Relaxed structures from a DFT study of the C54 TiSi2(001) / 6.8 O atoms per nm² / C54 TiSi2(001) junction

They can include metastable forms and reference structures, such as a clean host or a free molecule. Learned potentials proposed many of the starting structures, and made any amorphous part.

The stack (4 O, 64 Si and 32 Ti atoms), relaxed in r2SCAN under constraints:
100
Lattice="8.2279 0 0 -4.114 7.1682 0 0 0 35" pbc="T T F"
Ti 2.057 1.195 6.5
Si 4.834 1.195 6.5
Si 7.508 1.195 6.5
Ti -2.057 3.584 6.5
Si 0.72 3.584 6.5
Si 3.394 3.584 6.5
Si -3.394 5.973 6.5
Si -0.72 5.973 6.5
Ti 2.057 5.973 6.5
Ti 0 0 8.63
Si 2.777 0 8.63
Si 5.451 0 8.63
Si -1.337 2.389 8.63
Si 1.337 2.389 8.63
Ti 4.114 2.389 8.63
Ti 0 4.779 8.63
Si 2.777 4.779 8.63
Si 5.451 4.779 8.63
Si 0.724 1.199 10.747
Si 3.409 1.176 10.775
Ti 6.18 1.179 10.771
Si -0.734 3.592 10.774
Ti 2.056 3.594 10.769
Si 4.845 3.577 10.79
Ti -2.055 5.962 10.76
Si 0.742 5.969 10.801
Si 3.373 5.973 10.787
Si 1.305 0.028 12.84
Si 5.459 2.347 12.917
Ti -0.032 2.363 12.874
Si 2.745 2.355 12.851
Si -1.33 4.766 12.914
Ti 4.135 4.781 12.933
Si 1.375 4.8 12.969
Ti -0.018 7.143 12.958
Si 2.778 7.139 12.966
Si 3.478 3.432 14.91
Si 0.624 3.532 14.949
Ti 2.053 1.211 15.029
Si -3.298 6.081 14.991
Si 4.756 1.202 15.067
Si 7.537 1.171 15.064
Ti 6.18 3.536 15.127
Si -0.815 5.987 15.124
Ti 2.064 5.936 15.339
O 4.106 5.784 16.46
Si 3.959 0.012 17.248
Ti 6.065 1.526 17.223
Si 0.439 2.035 17.165
O 2.168 2.066 17.157
O -2.023 3.544 17.193
Si 2.953 3.637 17.166
Ti -0.232 4.559 17.218
O 1.812 4.892 17.21
Si 3.943 6.998 17.646
Ti 1.897 5.968 19.129
Ti 1.929 1.109 19.235
Ti 6.053 3.564 19.26
Si -0.863 5.921 19.322
Si 4.621 1.238 19.352
Si 0.547 3.448 19.436
Si 7.255 1.267 19.49
Si 3.353 3.452 19.463
Si 4.829 5.914 19.495
Si 1.227 4.75 21.449
Si 2.629 2.294 21.514
Si 5.328 2.337 21.508
Si -1.451 4.722 21.505
Ti 3.982 4.725 21.519
Si -2.934 7.139 21.518
Ti -0.124 7.109 21.462
Si 2.642 7.095 21.477
Ti -0.136 2.343 21.563
Si 3.268 1.124 23.632
Ti 6.045 1.135 23.638
Ti 1.919 3.535 23.631
Si 4.709 3.522 23.64
Ti -2.194 5.919 23.637
Si 0.601 5.918 23.62
Si 3.238 5.92 23.646
Si 0.601 1.139 23.667
Si -0.871 3.547 23.654
Si 1.208 2.33 25.783
Ti 3.985 2.33 25.783
Si 6.762 2.33 25.783
Ti -0.129 4.72 25.783
Si 2.648 4.72 25.783
Si 5.322 4.72 25.783
Si -1.466 7.109 25.783
Si 1.208 7.109 25.783
Ti 3.985 7.109 25.783
Ti 1.928 1.136 27.914
Si 4.705 1.136 27.914
Si 7.379 1.136 27.914
Si 0.591 3.525 27.914
Si 3.265 3.525 27.914
Ti 6.042 3.525 27.914
Si -0.849 5.914 27.914
Ti 1.928 5.914 27.914
Si 4.705 5.914 27.914

The stack (4 O, 62 Si and 31 Ti atoms), relaxed in r2SCAN under constraints:
97
Lattice="8.2279 0 0 -4.114 7.1682 0 0 0 35" pbc="T T F"
Ti 2.057 1.195 6.5
Si 4.834 1.195 6.5
Si 7.508 1.195 6.5
Ti -2.057 3.584 6.5
Si 0.72 3.584 6.5
Si 3.394 3.584 6.5
Si -3.394 5.973 6.5
Si -0.72 5.973 6.5
Ti 2.057 5.973 6.5
Ti 0 0 8.63
Si 2.777 0 8.63
Si 5.451 0 8.63
Si -1.337 2.389 8.63
Si 1.337 2.389 8.63
Ti 4.114 2.389 8.63
Ti 0 4.779 8.63
Si 2.777 4.779 8.63
Si 5.451 4.779 8.63
Si 0.735 1.179 10.77
Si 3.386 1.205 10.783
Ti 6.175 1.195 10.774
Si -0.732 3.592 10.772
Ti 2.055 3.586 10.776
Si 4.839 3.58 10.783
Ti -2.055 5.968 10.773
Si 0.725 5.986 10.772
Si 3.389 5.96 10.772
Ti 4.113 0.012 12.925
Ti -0.01 2.371 12.878
Si 2.799 2.393 12.913
Si 5.454 2.404 12.922
Si -1.345 4.758 12.924
Si 1.34 4.795 12.901
Ti 4.11 4.768 12.94
Si -2.809 7.146 12.911
Si 2.774 7.152 12.903
Si 0.804 3.575 14.935
Si 7.472 1.096 14.979
Si -0.746 5.983 15.002
Ti 2.005 1.192 15.137
Si 4.861 1.247 15.096
Si 3.468 3.525 15.119
Ti 2.025 5.952 15.125
Si 4.778 5.997 15.12
Ti -1.941 3.576 15.239
Si 3.853 0.29 17.111
O 2.298 1.004 17.053
O -1.704 3.716 17.141
Ti 0.055 4.723 17.109
Si 3.677 4.966 17.124
O 2.051 5.751 17.122
O 1.062 3.111 17.924
Ti 1.868 1.438 18.947
Ti -2.026 3.721 19.036
Si 4.795 1.363 19.086
Si -3.441 6.134 19.121
Ti 2.057 6.076 19.11
Si 3.579 3.689 19.189
Si -0.785 6.087 19.18
Si 7.367 1.214 19.306
Si 0.63 3.815 19.395
Si 1.286 0.16 21.283
Ti 4.063 0.153 21.276
Ti -0.076 2.52 21.348
Si 2.708 2.532 21.263
Si 5.381 2.525 21.321
Si -1.379 4.919 21.321
Ti 4.097 4.937 21.328
Si 6.849 0.129 21.365
Si 1.357 5 21.376
Si 3.336 1.357 23.43
Ti 2.019 3.73 23.447
Ti -2.101 6.126 23.447
Si 0.7 1.333 23.456
Ti 6.125 1.345 23.468
Si -0.779 3.739 23.462
Si 4.803 3.719 23.453
Si 0.662 6.138 23.461
Si 3.356 6.112 23.475
Ti -0.043 0.149 25.601
Si 2.734 0.149 25.601
Si 5.408 0.149 25.601
Si -1.38 2.538 25.601
Si 1.294 2.538 25.601
Ti 4.071 2.538 25.601
Si -2.82 4.927 25.601
Ti -0.043 4.927 25.601
Si 2.734 4.927 25.601
Si -0.763 1.343 27.732
Ti 2.014 1.343 27.732
Si 4.791 1.343 27.732
Ti -2.1 3.733 27.732
Si 0.677 3.733 27.732
Si 3.351 3.733 27.732
Si -3.437 6.122 27.732
Si -0.763 6.122 27.732
Ti 2.014 6.122 27.732

The stack (4 O, 64 Si and 32 Ti atoms), relaxed in r2SCAN under constraints:
100
Lattice="8.2279 0 0 -4.114 7.1682 0 0 0 35" pbc="T T F"
Ti 2.057 1.195 6.5
Si 4.834 1.195 6.5
Si 7.508 1.195 6.5
Ti -2.057 3.584 6.5
Si 0.72 3.584 6.5
Si 3.394 3.584 6.5
Si -3.394 5.973 6.5
Si -0.72 5.973 6.5
Ti 2.057 5.973 6.5
Ti 0 0 8.63
Si 2.777 0 8.63
Si 5.451 0 8.63
Si -1.337 2.389 8.63
Si 1.337 2.389 8.63
Ti 4.114 2.389 8.63
Ti 0 4.779 8.63
Si 2.777 4.779 8.63
Si 5.451 4.779 8.63
Si 0.733 1.174 10.767
Si 3.397 1.191 10.789
Ti 6.171 1.203 10.776
Si -0.73 3.594 10.767
Ti 2.053 3.582 10.769
Si 4.838 3.584 10.782
Ti -2.057 5.966 10.777
Si 0.716 5.989 10.779
Si 3.383 5.972 10.768
Si 1.322 0 12.909
Ti 4.128 0.015 12.94
Ti 0.003 2.388 12.862
Si 2.781 2.371 12.903
Si 5.471 2.421 12.937
Si -1.357 4.742 12.921
Si 1.342 4.818 12.873
Ti 4.117 4.789 12.91
Si 2.79 7.151 12.89
Si 0.742 3.615 14.918
Si 7.563 1.133 14.98
Si 3.41 3.599 14.984
Si -0.756 5.918 15.008
Ti 2.1 1.143 15.147
Si 4.947 1.226 15.094
Ti 1.992 5.97 15.122
Si 4.66 6.076 15.102
Ti -2.031 3.587 15.235
Si 0.182 2.265 16.948
Si -0.014 7.158 17.045
O 1.912 1.896 17.094
Ti 3.817 2.392 17.131
O -1.434 3.094 17.179
Ti 0.001 4.703 17.165
Si 3.654 4.923 17.167
O 2.051 5.529 17.184
Si -2.278 6.004 17.198
O -0.12 1.005 18.001
Ti 1.889 1.007 19.01
Ti 6.086 3.502 19.083
Si 4.749 1.105 19.184
Ti 1.901 5.831 19.25
Si 3.297 3.478 19.331
Si -0.811 5.85 19.284
Si 4.61 5.798 19.313
Si 7.188 0.96 19.398
Si 0.679 3.516 19.364
Si 2.606 2.223 21.365
Ti -0.161 2.257 21.399
Si 5.302 2.283 21.377
Si -1.504 4.641 21.364
Si 1.191 4.668 21.437
Si -2.96 7.057 21.357
Ti -0.132 7.063 21.366
Ti 3.967 4.627 21.453
Si 2.642 6.967 21.484
Si 0.576 1.051 23.524
Si 3.232 1.062 23.514
Ti 6.018 1.069 23.542
Ti 1.906 3.439 23.532
Si 4.695 3.432 23.541
Si -0.874 3.453 23.519
Ti -2.211 5.839 23.521
Si 0.555 5.851 23.53
Si 3.244 5.823 23.572
Si 1.186 2.251 25.677
Ti 3.963 2.251 25.677
Si 6.74 2.251 25.677
Ti -0.151 4.64 25.677
Si 2.626 4.64 25.677
Si 5.3 4.64 25.677
Si -1.488 7.03 25.677
Si 1.186 7.03 25.677
Ti 3.963 7.03 25.677
Ti 1.906 1.056 27.807
Si 4.683 1.056 27.807
Si 7.357 1.056 27.807
Si 0.569 3.445 27.807
Si 3.243 3.445 27.807
Ti 6.02 3.445 27.807
Si -0.871 5.835 27.807
Ti 1.906 5.835 27.807
Si 4.683 5.835 27.807

The stack (4 O, 60 Si and 30 Ti atoms), relaxed in r2SCAN under constraints:
94
Lattice="8.2279 0 0 -4.114 7.1682 0 0 0 35" pbc="T T F"
Ti 2.057 1.195 6.5
Si 4.834 1.195 6.5
Si 7.508 1.195 6.5
Ti -2.057 3.584 6.5
Si 0.72 3.584 6.5
Si 3.394 3.584 6.5
Si -3.394 5.973 6.5
Si -0.72 5.973 6.5
Ti 2.057 5.973 6.5
Ti 0 0 8.63
Si 2.777 0 8.63
Si 5.451 0 8.63
Si -1.337 2.389 8.63
Si 1.337 2.389 8.63
Ti 4.114 2.389 8.63
Ti 0 4.779 8.63
Si 2.777 4.779 8.63
Si 5.451 4.779 8.63
Ti 2.072 3.576 10.744
Si 0.758 1.19 10.784
Si 3.376 1.18 10.807
Ti 6.183 1.211 10.753
Si -0.725 3.588 10.797
Si 4.861 3.567 10.794
Ti -2.059 5.968 10.807
Si 0.716 6.007 10.766
Si 3.383 5.981 10.756
Si 6.902 0.059 12.823
Si 1.337 4.788 12.793
Ti -0.01 2.361 12.944
Si 2.8 2.422 12.929
Ti 4.098 4.798 12.877
Ti 4.104 0.009 12.984
Si 5.458 2.366 12.971
Si -1.349 4.777 12.991
Si -2.803 7.127 13.016
Si 0.658 3.848 14.855
O 3.62 5.105 14.919
Ti 1.903 6.146 14.908
Si 3.714 3.38 15.078
Si -2.969 5.802 15.103
Ti 2.149 1.14 15.175
Si 4.78 1.279 15.202
Ti -1.877 3.46 15.227
Si -0.373 1.422 15.35
Si -0.544 5.922 15.291
O 2.078 3.228 15.694
O 7.234 0.016 16.115
O 2.042 5.378 16.916
Si 4.859 3.672 17.45
Si 3.511 1.132 17.492
Ti 6.223 1.245 17.483
Si -0.614 3.487 17.528
Ti -1.979 5.958 17.451
Si 3.603 5.989 17.541
Si 0.927 1.282 17.61
Si 0.616 6.153 17.602
Ti 2.191 3.518 17.712
Si -2.641 4.74 19.644
Si -1.233 2.386 19.673
Ti 4.216 2.359 19.666
Ti 0.111 4.747 19.701
Si 1.465 7.129 19.674
Ti -4.003 7.157 19.673
Si -1.222 7.152 19.682
Si 1.425 2.361 19.792
Si 2.923 4.79 19.766
Si -0.63 1.177 21.832
Si 4.957 1.182 21.823
Ti -1.948 3.57 21.831
Si 3.495 3.562 21.835
Si -3.267 5.954 21.825
Si -0.626 5.952 21.827
Ti 2.172 1.165 21.859
Si 0.839 3.58 21.865
Ti 2.165 5.971 21.862
Ti 0.11 2.375 23.985
Si 2.887 2.375 23.985
Si 5.561 2.375 23.985
Si -1.227 4.765 23.985
Si 1.447 4.765 23.985
Ti 4.224 4.765 23.985
Si -2.667 7.154 23.985
Ti 0.11 7.154 23.985
Si 2.887 7.154 23.985
Si 0.83 1.181 26.116
Si 3.504 1.181 26.116
Ti 6.281 1.181 26.116
Si -0.61 3.57 26.116
Ti 2.167 3.57 26.116
Si 4.944 3.57 26.116
Ti -1.947 5.96 26.116
Si 0.83 5.96 26.116
Si 3.504 5.96 26.116

The stack (4 O, 58 Si and 29 Ti atoms), relaxed in r2SCAN under constraints:
91
Lattice="8.2279 0 0 -4.114 7.1682 0 0 0 35" pbc="T T F"
Ti 2.057 1.195 6.5
Si 4.834 1.195 6.5
Si 7.508 1.195 6.5
Ti -2.057 3.584 6.5
Si 0.72 3.584 6.5
Si 3.394 3.584 6.5
Si -3.394 5.973 6.5
Si -0.72 5.973 6.5
Ti 2.057 5.973 6.5
Ti 0 0 8.63
Si 2.777 0 8.63
Si 5.451 0 8.63
Si -1.337 2.389 8.63
Si 1.337 2.389 8.63
Ti 4.114 2.389 8.63
Ti 0 4.779 8.63
Si 2.777 4.779 8.63
Si 5.451 4.779 8.63
Ti 6.18 1.198 10.732
Si 4.818 3.587 10.749
Si 0.761 1.158 10.792
Si 3.387 1.188 10.789
Si -0.749 3.614 10.784
Ti 2.045 3.587 10.827
Ti -2.062 5.973 10.825
Si 0.728 5.983 10.802
Si 3.39 5.961 10.762
Si 5.538 2.513 12.793
Si 2.8 7.145 12.831
Ti 0.024 2.373 12.869
Si 2.902 2.413 12.93
Ti 4.12 4.805 12.899
Ti 4.161 0.019 13.045
Si -1.387 4.713 13.048
Si 1.2 4.768 12.977
Si -2.804 7.136 13.082
Si 7.215 1.544 14.844
O 4.24 0.053 14.926
Si 3.136 3.877 14.947
Si -2.526 5.552 15.071
Ti 2.438 1.105 15.184
Si 0.69 3.487 15.21
Ti 1.696 6.058 15.221
O 7.388 0.098 15.645
O 3.71 2.552 15.75
O 6.204 2.267 15.877
Si 0.935 2.297 17.41
Si 5.256 4.697 17.438
Si 6.536 2.539 17.508
Ti -0.257 4.712 17.477
Si 2.565 4.766 17.496
Ti 3.839 7.048 17.474
Si -1.61 7.09 17.492
Ti 3.829 2.296 17.617
Si 0.927 6.983 17.651
Si 0.435 1.125 19.641
Ti 5.896 1.145 19.6
Ti 1.796 3.5 19.569
Ti -2.345 5.912 19.626
Si 3.102 1.078 19.688
Si 4.597 3.55 19.693
Si -0.973 3.56 19.675
Si 0.426 5.869 19.694
Si 3.116 5.896 19.653
Ti -0.272 2.321 21.787
Si 2.516 2.325 21.772
Si 5.168 2.328 21.775
Si -1.613 4.719 21.783
Si 1.075 4.689 21.775
Ti 3.837 4.719 21.804
Si -3.068 7.108 21.775
Ti -0.274 7.094 21.804
Si 2.504 7.113 21.763
Ti 1.784 1.129 23.927
Si 4.561 1.129 23.927
Si 7.235 1.129 23.927
Si 0.447 3.518 23.927
Si 3.121 3.518 23.927
Ti 5.898 3.518 23.927
Si -0.993 5.907 23.927
Ti 1.784 5.907 23.927
Si 4.561 5.907 23.927
Si 1.064 2.323 26.057
Ti 3.841 2.323 26.057
Si 6.618 2.323 26.057
Ti -0.273 4.713 26.057
Si 2.504 4.713 26.057
Si 5.178 4.713 26.057
Si -1.61 7.102 26.057
Si 1.064 7.102 26.057
Ti 3.841 7.102 26.057

One of the parted halves (31 Si and 15 Ti atoms), relaxed in r2SCAN with the first 18 atoms held:
46
Lattice="8.2279 0 0 -4.114 7.1682 0 0 0 35" pbc="T T F"
Ti 2.057 1.195 6.5
Si 4.834 1.195 6.5
Si 7.508 1.195 6.5
Ti -2.057 3.584 6.5
Si 0.72 3.584 6.5
Si 3.394 3.584 6.5
Si -3.394 5.973 6.5
Si -0.72 5.973 6.5
Ti 2.057 5.973 6.5
Ti 0 0 8.63
Si 2.777 0 8.63
Si 5.451 0 8.63
Si -1.337 2.389 8.63
Si 1.337 2.389 8.63
Ti 4.114 2.389 8.63
Ti 0 4.779 8.63
Si 2.777 4.779 8.63
Si 5.451 4.779 8.63
Si 0.73 1.199 10.775
Si 3.377 1.199 10.791
Ti 6.173 1.186 10.763
Si -0.722 3.574 10.764
Ti 2.057 3.584 10.776
Si 4.836 3.594 10.764
Ti -2.059 5.982 10.763
Si 0.737 5.969 10.792
Si 3.383 5.97 10.775
Si 1.362 0.01 12.908
Ti 4.114 0.001 12.939
Ti -0.001 2.384 12.935
Si 2.758 2.408 12.942
Si 5.458 2.379 12.853
Si -1.342 4.79 12.853
Si 1.357 4.76 12.943
Ti 4.115 4.784 12.937
Si 2.753 7.159 12.908
Si 7.451 1.089 15.028
Si 4.937 1.317 14.991
Ti -2.056 3.584 14.956
Si -0.82 5.852 14.99
Si -3.334 6.079 15.028
Ti 2.011 1.263 15.086
Si 3.521 3.484 15.06
Si 0.593 3.682 15.061
Ti 2.103 5.904 15.087
Si 2.057 3.584 16.823

One of the parted halves (4 O, 33 Si and 17 Ti atoms), relaxed in r2SCAN with the first 18 atoms held:
54
Lattice="8.2279 0 0 -4.114 7.1682 0 0 0 35" pbc="T T F"
Si 1.307 2.244 25.777
Ti 4.084 2.244 25.777
Si 6.861 2.244 25.777
Ti -0.03 4.633 25.777
Si 2.747 4.633 25.777
Si 5.421 4.633 25.777
Si -1.367 7.022 25.777
Si 1.307 7.022 25.777
Ti 4.084 7.022 25.777
Ti 2.027 1.049 27.908
Si 4.804 1.049 27.908
Si 7.478 1.049 27.908
Si 0.69 3.438 27.908
Si 3.364 3.438 27.908
Ti 6.141 3.438 27.908
Si -0.75 5.828 27.908
Ti 2.027 5.828 27.908
Si 4.804 5.828 27.908
O 4.685 0.991 16.213
O 3.724 3.963 16.196
O 1.132 4.007 16.311
Ti 4.626 2.624 17.097
Si 2.48 4.517 17.091
O -1.948 3.534 17.361
Ti -0.3 4.534 17.352
Si 0.195 7.064 17.407
Si 4.1 7.017 17.663
Ti 2.006 0.984 19.234
Ti 2.048 5.86 19.227
Si 3.321 3.4 19.262
Ti 6.166 3.429 19.349
Si 4.878 1.093 19.37
Si 0.694 3.404 19.403
Si 7.444 1.091 19.456
Si -0.771 5.801 19.487
Si 4.868 5.795 19.472
Si 2.759 2.213 21.439
Si 1.306 4.648 21.448
Si 5.385 2.266 21.533
Ti 4.051 4.606 21.504
Si -2.811 7.033 21.5
Ti -0.025 7.036 21.519
Si 2.743 7.003 21.477
Ti -0.021 2.243 21.556
Si -1.358 4.616 21.552
Si 0.696 1.035 23.641
Ti 6.144 1.045 23.628
Si 3.355 1.054 23.633
Ti 2.027 3.435 23.608
Si 4.806 3.446 23.645
Ti -2.085 5.834 23.647
Si 0.698 5.822 23.628
Si 3.355 5.828 23.631
Si -0.75 3.443 23.655

One of the parted halves (1 O, 31 Si and 15 Ti atoms), relaxed in r2SCAN with the first 18 atoms held:
47
Lattice="8.2279 0 0 -4.114 7.1682 0 0 0 35" pbc="T T F"
Ti 2.057 1.195 6.5
Si 4.834 1.195 6.5
Si 7.508 1.195 6.5
Ti -2.057 3.584 6.5
Si 0.72 3.584 6.5
Si 3.394 3.584 6.5
Si -3.394 5.973 6.5
Si -0.72 5.973 6.5
Ti 2.057 5.973 6.5
Ti 0 0 8.63
Si 2.777 0 8.63
Si 5.451 0 8.63
Si -1.337 2.389 8.63
Si 1.337 2.389 8.63
Ti 4.114 2.389 8.63
Ti 0 4.779 8.63
Si 2.777 4.779 8.63
Si 5.451 4.779 8.63
Si 0.733 1.194 10.784
Si 3.37 1.205 10.779
Ti 6.171 1.187 10.765
Si -0.729 3.57 10.774
Ti 2.059 3.584 10.772
Si 4.849 3.593 10.764
Ti -2.058 5.983 10.777
Si 0.734 5.966 10.777
Si 3.385 5.971 10.765
Si 1.363 0.018 12.939
Ti 0.002 2.374 12.948
Si 2.787 2.419 12.934
Si 5.457 2.372 12.889
Si -1.336 4.797 12.895
Si 1.336 4.756 12.93
Ti 4.113 4.783 12.908
Si 2.745 7.14 12.881
Ti -0.007 7.167 12.9
Si 7.288 1.158 14.982
Si 4.843 1.285 15.033
Ti -2.031 3.572 15.006
Si -3.212 5.934 15.002
Si -0.716 5.892 15.046
Ti 2.112 5.896 15.049
Ti 2.101 1.291 15.074
Si 3.574 3.528 15.089
Si 0.626 3.678 15.077
O 3.912 6.995 15.889
Si 2.093 3.569 16.842

One of the parted halves (3 O, 33 Si and 17 Ti atoms), relaxed in r2SCAN with the first 18 atoms held:
53
Lattice="8.2279 0 0 -4.114 7.1682 0 0 0 35" pbc="T T F"
Si 1.307 2.244 25.777
Ti 4.084 2.244 25.777
Si 6.861 2.244 25.777
Ti -0.03 4.633 25.777
Si 2.747 4.633 25.777
Si 5.421 4.633 25.777
Si -1.367 7.022 25.777
Si 1.307 7.022 25.777
Ti 4.084 7.022 25.777
Ti 2.027 1.049 27.908
Si 4.804 1.049 27.908
Si 7.478 1.049 27.908
Si 0.69 3.438 27.908
Si 3.364 3.438 27.908
Ti 6.141 3.438 27.908
Si -0.75 5.828 27.908
Ti 2.027 5.828 27.908
Si 4.804 5.828 27.908
O 3.963 0.991 16.195
O -1.151 5.769 16.233
Si -1.104 7.164 17.081
Ti 4.444 2.376 17.322
Ti -0.508 4.38 17.265
O 6.158 3.273 17.364
Si 2.041 3.55 17.488
Si 4.142 7.009 17.652
Ti 2.006 1.053 19.229
Si -0.701 5.849 19.308
Ti 2.109 5.797 19.274
Si 4.84 1.047 19.395
Si 0.648 3.445 19.425
Si 3.435 3.421 19.428
Ti 6.163 3.433 19.353
Si 7.47 1.022 19.473
Si 4.887 5.779 19.466
Ti -0.025 2.244 21.547
Si 2.739 2.222 21.467
Si 5.395 2.244 21.512
Si -1.334 4.639 21.508
Ti 4.082 4.634 21.547
Si 1.328 4.652 21.458
Si -2.789 7.045 21.482
Ti -0.023 7.021 21.493
Si 2.736 6.991 21.506
Si 0.705 1.037 23.641
Si 3.36 1.049 23.627
Ti 6.147 1.046 23.635
Si -0.758 3.447 23.643
Ti 2.028 3.436 23.614
Si 4.814 3.431 23.648
Ti -2.083 5.83 23.63
Si 0.696 5.828 23.631
Si 3.359 5.835 23.644

One of the parted halves (3 O, 31 Si and 15 Ti atoms), relaxed in r2SCAN with the first 18 atoms held:
49
Lattice="8.2279 0 0 -4.114 7.1682 0 0 0 35" pbc="T T F"
Ti 2.057 1.195 6.5
Si 4.834 1.195 6.5
Si 7.508 1.195 6.5
Ti -2.057 3.584 6.5
Si 0.72 3.584 6.5
Si 3.394 3.584 6.5
Si -3.394 5.973 6.5
Si -0.72 5.973 6.5
Ti 2.057 5.973 6.5
Ti 0 0 8.63
Si 2.777 0 8.63
Si 5.451 0 8.63
Si -1.337 2.389 8.63
Si 1.337 2.389 8.63
Ti 4.114 2.389 8.63
Ti 0 4.779 8.63
Si 2.777 4.779 8.63
Si 5.451 4.779 8.63
Si 0.72 1.21 10.778
Si 3.384 1.191 10.777
Ti 6.19 1.163 10.754
Si -0.738 3.606 10.777
Ti 2.052 3.594 10.78
Si 4.845 3.586 10.767
Ti -2.055 5.983 10.763
Si 0.749 5.963 10.796
Si 3.387 5.953 10.793
Si 5.451 2.328 12.808
Si 1.38 0.045 12.897
Ti -0.019 2.416 12.905
Si 2.755 2.409 12.908
Si -1.336 4.823 12.885
Ti -0.028 7.155 12.936
Si 2.746 7.155 12.94
Si 1.372 4.796 12.971
Ti 4.184 4.78 12.959
Ti 6.214 3.42 14.915
Si 4.982 1.112 15.047
Si 7.494 1.138 15.014
Si 3.633 3.36 15.01
Si 0.734 3.662 15.019
Si -3.474 6.261 14.993
Ti 1.952 1.349 15.083
Ti 2.27 5.832 15.182
Si -0.596 6.178 15.257
O -0.603 4.548 15.802
O -2.083 6.599 15.998
O 0.673 6.881 16.19
Si 2.188 3.482 16.786

One of the parted halves (1 O, 33 Si and 17 Ti atoms), relaxed in r2SCAN with the first 18 atoms held:
51
Lattice="8.2279 0 0 -4.114 7.1682 0 0 0 35" pbc="T T F"
Si 1.307 2.244 25.777
Ti 4.084 2.244 25.777
Si 6.861 2.244 25.777
Ti -0.03 4.633 25.777
Si 2.747 4.633 25.777
Si 5.421 4.633 25.777
Si -1.367 7.022 25.777
Si 1.307 7.022 25.777
Ti 4.084 7.022 25.777
Ti 2.027 1.049 27.908
Si 4.804 1.049 27.908
Si 7.478 1.049 27.908
Si 0.69 3.438 27.908
Si 3.364 3.438 27.908
Ti 6.141 3.438 27.908
Si -0.75 5.828 27.908
Ti 2.027 5.828 27.908
Si 4.804 5.828 27.908
Ti 6.199 1.362 17.321
O -1.741 3.245 17.253
Si -0.023 7.054 17.335
Ti -0.27 4.469 17.376
Si 2.009 3.383 17.578
Si 4.126 7.056 17.651
Ti 1.988 1.075 19.247
Ti 2.023 5.829 19.24
Ti 6.192 3.406 19.305
Si 4.715 1.112 19.36
Si 3.468 3.363 19.37
Si 4.881 5.753 19.378
Si -0.76 5.859 19.385
Si 7.427 1.088 19.48
Si 0.633 3.464 19.473
Ti -0.027 2.236 21.547
Si 2.748 2.238 21.462
Si 5.422 2.244 21.512
Si -1.365 4.618 21.518
Ti 4.079 4.631 21.514
Si 1.339 4.664 21.476
Si -2.818 7.026 21.463
Ti -0.027 7.025 21.511
Si 2.716 7 21.48
Si 0.713 1.038 23.64
Ti 6.146 1.041 23.635
Si 3.355 1.053 23.628
Si -0.761 3.448 23.643
Ti 2.027 3.441 23.621
Si 4.806 3.434 23.632
Ti -2.089 5.834 23.627
Si 0.696 5.823 23.634
Si 3.349 5.829 23.637

One of the parted halves (30 Si and 15 Ti atoms), relaxed in r2SCAN with the first 18 atoms held:
45
Lattice="8.2279 0 0 -4.114 7.1682 0 0 0 35" pbc="T T F"
Ti 2.057 1.195 6.5
Si 4.834 1.195 6.5
Si 7.508 1.195 6.5
Ti -2.057 3.584 6.5
Si 0.72 3.584 6.5
Si 3.394 3.584 6.5
Si -3.394 5.973 6.5
Si -0.72 5.973 6.5
Ti 2.057 5.973 6.5
Ti 0 0 8.63
Si 2.777 0 8.63
Si 5.451 0 8.63
Si -1.337 2.389 8.63
Si 1.337 2.389 8.63
Ti 4.114 2.389 8.63
Ti 0 4.779 8.63
Si 2.777 4.779 8.63
Si 5.451 4.779 8.63
Si 0.73 1.203 10.769
Si 3.388 1.184 10.772
Ti 6.173 1.195 10.765
Si -0.728 3.576 10.769
Ti 2.057 3.583 10.765
Si 4.842 3.595 10.772
Ti -2.056 5.973 10.764
Si 0.731 5.982 10.773
Si 3.385 5.965 10.773
Si 1.342 0.004 12.89
Si 6.891 0.002 12.894
Ti 0.002 2.389 12.93
Si 2.776 2.385 12.891
Si 5.454 2.393 12.891
Si -1.339 4.775 12.89
Si 1.339 4.777 12.894
Ti 4.113 4.779 12.94
Ti 0.003 7.167 12.941
Si 7.476 1.127 15.035
Ti 2.06 1.193 15.024
Si 4.889 1.282 15.027
Si 3.343 3.498 15.028
Ti -2.057 3.585 15.024
Si 0.755 3.651 15.034
Si -0.765 5.881 15.026
Ti 2.058 5.973 15.017
Si -3.349 6.064 15.027

One of the parted halves (4 O, 34 Si and 17 Ti atoms), relaxed in r2SCAN with the first 18 atoms held:
55
Lattice="8.2279 0 0 -4.114 7.1682 0 0 0 35" pbc="T T F"
Si 1.307 2.244 25.777
Ti 4.084 2.244 25.777
Si 6.861 2.244 25.777
Ti -0.03 4.633 25.777
Si 2.747 4.633 25.777
Si 5.421 4.633 25.777
Si -1.367 7.022 25.777
Si 1.307 7.022 25.777
Ti 4.084 7.022 25.777
Ti 2.027 1.049 27.908
Si 4.804 1.049 27.908
Si 7.478 1.049 27.908
Si 0.69 3.438 27.908
Si 3.364 3.438 27.908
Ti 6.141 3.438 27.908
Si -0.75 5.828 27.908
Ti 2.027 5.828 27.908
Si 4.804 5.828 27.908
O 0.89 4.867 16.012
O 4.513 0.893 16.316
O 3.316 3.85 16.288
Si 2.227 4.849 16.963
Ti 4.366 2.579 17.16
Ti -0.427 4.195 17.201
Si 0.719 1.873 17.344
O 6.03 3.504 17.283
Si 3.899 6.881 17.605
Si 0.165 7.087 17.619
Ti 2.123 0.99 19.29
Si 0.7 3.351 19.327
Ti 6.118 3.433 19.321
Si -0.837 5.715 19.333
Ti 1.988 5.861 19.265
Si 7.422 1.127 19.401
Si 3.333 3.467 19.369
Si -3.325 5.803 19.439
Si 4.893 1.17 19.452
Ti -0.012 2.235 21.531
Si 2.769 2.244 21.469
Si -1.344 4.599 21.533
Si 1.29 4.626 21.464
Ti 4.066 4.639 21.526
Si -2.823 7.038 21.497
Ti -0.038 7.001 21.459
Si 2.762 7.006 21.492
Si 5.422 2.294 21.566
Si 0.708 1.041 23.646
Si 3.361 1.038 23.612
Ti 6.149 1.043 23.638
Si -0.745 3.434 23.646
Ti 2.03 3.437 23.622
Ti -2.083 5.83 23.636
Si 0.705 5.829 23.612
Si 3.351 5.837 23.642
Si 4.798 3.45 23.656
